Relaxed structures: P-3m1 HfTe2(0001) on Pm-3n V3Ge(111)

3 cells of HfTe2(0001) on 1 of V3Ge(111), with [1-100] along [10-1]; the film is strained by −2.6% and −2.6% in the plane and +2.1% along its normal. The learned potential PET-MAD placed the film on the substrate, for up to three pairs of terminations. DFT then relaxed up to 6 Å on each side of the interface, with the rest of the substrate held and the rest of the film rigid, and the same atoms of each slab alone.

The interface (9 Ge, 6 Hf, 12 Te and 27 V atoms), relaxed in r2SCAN+rVV10:
54
Lattice="6.6889 0 0 -3.3445 5.7928 0 0 0 38.4" pbc="T T F"
Ge 3.335 5.79 7.487
V 4.091 0.483 8.164
V 1.71 1.997 8.162
V 4.218 3.307 8.162
Ge -0.004 3.861 8.831
V 1.689 0.102 9.398
V 5.751 1.415 9.399
V 2.582 4.275 9.399
Ge 3.341 1.931 10.196
V 0.837 2.383 10.791
V -1.704 3.874 10.794
V 0.858 5.33 10.792
Ge 6.686 0 11.46
V 2.495 0.468 12.162
V 5.034 1.928 12.159
V 2.502 3.397 12.161
Ge 0 3.862 12.817
V 5.017 0 13.499
V 0.836 1.448 13.499
V -2.508 4.345 13.499
Ge 3.345 1.931 14.198
V -0.834 2.391 14.89
V 1.688 3.878 14.888
V -0.86 5.321 14.889
Ge 6.688 0.001 15.538
V 4.231 0.43 16.183
V 1.602 1.91 16.183
V 4.195 3.451 16.183
Ge -0.001 3.862 16.936
V -0.815 1.452 17.649
V 2.494 4.362 17.649
V -1.682 5.774 17.65
Ge 3.344 1.931 17.956
V 0.978 2.34 18.876
V -1.806 3.774 18.875
V 0.827 5.471 18.874
Te 2.098 0.071 20.459
Te 5.575 1.779 20.455
Te 2.359 3.938 20.457
Hf 1.114 1.965 22.32
Hf -2.201 3.836 22.318
Hf 1.086 5.782 22.321
Te 3.341 1.93 24.085
Te -0.001 3.862 24.085
Te 3.346 5.789 24.076
Te 5.574 1.927 27.338
Te 2.23 3.857 27.338
Te -1.114 5.788 27.338
Hf 4.457 0.001 29.133
Hf 1.113 1.931 29.133
Hf 4.457 3.862 29.133
Te 3.347 1.927 30.928
Te 0.003 3.858 30.928
Te -3.341 5.789 30.928

The strained slab of P-3m1 HfTe2(0001) alone (6 Hf and 12 Te atoms), relaxed in r2SCAN+rVV10:
18
Lattice="6.6889 0 0 -3.3445 5.7928 0 0 0 24" pbc="T T F"
Te 2.226 0.001 6.751
Te 5.571 1.931 6.751
Te 2.226 3.863 6.751
Hf 1.116 1.927 8.547
Hf -2.228 3.858 8.548
Hf 1.116 5.789 8.546
Te 6.686 0 10.342
Te 3.342 1.931 10.342
Te -0.003 3.863 10.342
Te -1.11 1.928 13.659
Te 2.234 3.859 13.659
Te -1.11 5.79 13.659
Hf 4.462 0.003 15.454
Hf 1.117 1.933 15.454
Hf -2.227 3.864 15.454
Te 3.352 1.929 17.249
Te 0.007 3.86 17.249
Te -3.337 5.791 17.249

The interface (9 Ge, 6 Hf, 12 Te and 27 V atoms), relaxed in r2SCAN+rVV10:
54
Lattice="6.6889 0 0 -3.3445 5.7928 0 0 0 38.4" pbc="T T F"
V 4.018 0.544 7.252
V 1.8 2.017 7.253
V 4.191 3.204 7.252
Ge -0.006 3.858 7.754
V 1.689 0.103 8.407
V 5.749 1.416 8.409
V 2.584 4.271 8.407
Ge 3.341 1.928 9.307
V 0.805 2.376 9.765
V -1.694 3.905 9.765
V 0.881 5.302 9.764
Ge 3.342 5.792 10.483
V 2.49 0.45 11.193
V 5.051 1.931 11.189
V 2.49 3.409 11.191
Ge -0.001 3.861 11.818
V 5.017 0 12.508
V 0.836 1.448 12.508
V -2.508 4.345 12.508
Ge 3.345 1.931 13.194
V -0.846 2.394 13.886
V 1.695 3.863 13.886
V -0.85 5.329 13.889
Ge 6.688 0 14.564
V 4.197 0.46 15.217
V 1.641 1.929 15.217
V 4.189 3.407 15.218
Ge -0.003 3.862 15.88
V -0.814 1.533 16.605
V 2.421 4.325 16.605
V -1.613 5.732 16.603
Ge 3.343 1.93 17.194
V 0.941 2.479 17.922
V -1.676 3.739 17.923
V 0.725 5.37 17.925
Ge -0.001 0.001 18.347
Te 1.121 1.968 20.672
Te -2.199 3.843 20.672
Te 1.082 5.784 20.671
Hf 2.224 0.004 22.512
Hf -1.11 1.927 22.51
Hf 2.236 3.872 22.509
Te 0.001 0.005 24.265
Te 3.346 1.937 24.265
Te 0.002 3.865 24.271
Te 1.116 1.93 27.506
Te -2.229 3.861 27.506
Te 1.116 5.792 27.506
Hf -1.111 1.926 29.301
Hf 2.234 3.856 29.301
Hf -1.111 5.787 29.301
Te 0.002 0.001 31.096
Te 3.347 1.932 31.096
Te 0.003 3.863 31.096
